Relaxed surfaces of ScTiO (P4/nmm)

Miller indices refer to the conventional cell with roughly a = 3.2 Å, c = 8.0 Å. A slab's termination, or an adsorbate's site, needn't be the most stable one. Unless it was free, the lattice is the bulk crystal's, which may come from another functional.

A (101) slab (16 O, 16 Sc and 16 Ti atoms, net moment 0.2 μB), relaxed in r2SCAN:
48
Lattice="6.3825 0 0 -3.1281 8.4845 0 0 0 26.0041" pbc="T T F"
Ti 5.444 0.992 7.499
Ti 2.243 0.973 7.56
O 0.674 4.983 7.768
O 3.861 4.995 7.774
Sc -2.498 6.934 8.385
Sc 0.699 6.919 8.382
Sc -0.926 4.177 8.667
Sc 2.268 4.17 8.667
Ti 0.621 1.603 9.534
Ti 3.886 1.615 9.513
O -0.924 6.117 9.771
O 2.266 6.12 9.769
O 0.646 3.622 10.381
O 3.833 3.619 10.38
Ti -0.866 8.173 10.531
Ti 2.284 8.146 10.594
Sc 3.847 5.676 11.246
Sc 0.649 5.675 11.252
Sc -0.971 2.899 11.796
Sc 2.223 2.904 11.788
Ti 0.626 0.444 12.526
Ti 3.755 0.426 12.562
O -0.973 4.905 12.67
O 2.212 4.905 12.674
O 0.595 2.465 13.334
O 3.792 2.466 13.33
Ti 2.249 6.944 13.442
Ti -1.005 6.926 13.478
Sc 0.592 4.471 14.208
Sc 3.781 4.466 14.216
Sc 2.157 1.694 14.758
Sc 5.354 1.695 14.752
Ti 0.591 7.709 15.41
Ti -2.641 7.682 15.473
O -1.024 3.748 15.623
O 2.17 3.752 15.624
O 0.545 1.253 16.233
O 3.738 1.25 16.235
Ti -0.999 5.768 16.47
Ti 2.118 5.756 16.491
Sc 0.547 3.194 17.337
Sc 3.735 3.2 17.337
Sc 2.119 0.436 17.619
Sc 5.305 0.452 17.622
O 2.142 2.375 18.23
O 5.33 2.388 18.236
Ti 3.761 6.397 18.444
Ti 0.559 6.378 18.505
